Relaxed surfaces of PtSnSe (Pbca)

Miller indices refer to the conventional cell with roughly a = 6.3 Å, b = 6.4 Å, c = 12.4 Å. A slab's termination, or an adsorbate's site, needn't be the most stable one. Unless it was free, the lattice is the bulk crystal's, which may come from another functional.

A (001) slab (8 Pt, 8 Se and 8 Sn atoms), relaxed in r2SCAN+rVV10:
24
Lattice="6.3026 0 0 0 6.374 0 0 0 25.1656" pbc="T T F"
Se 5.494 2.828 7.213
Se 3.96 6.015 7.213
Pt 3.245 1.94 7.895
Pt 6.209 5.127 7.895
Sn 0.812 1.145 8.449
Sn 2.339 4.332 8.449
Sn 4.004 2.049 10.364
Sn 5.45 5.236 10.364
Pt 0.058 1.193 11.035
Pt 3.093 4.38 11.035
Se 2.377 0.405 11.658
Se 0.775 3.592 11.658
Se 5.528 0.405 13.507
Se 3.926 3.592 13.507
Pt 3.209 1.193 14.13
Pt 6.245 4.38 14.13
Sn 0.853 2.049 14.801
Sn 2.298 5.236 14.801
Sn 3.963 1.145 16.717
Sn 5.491 4.332 16.717
Pt 0.094 1.94 17.27
Pt 3.058 5.127 17.27
Se 2.342 2.828 17.953
Se 0.809 6.015 17.953
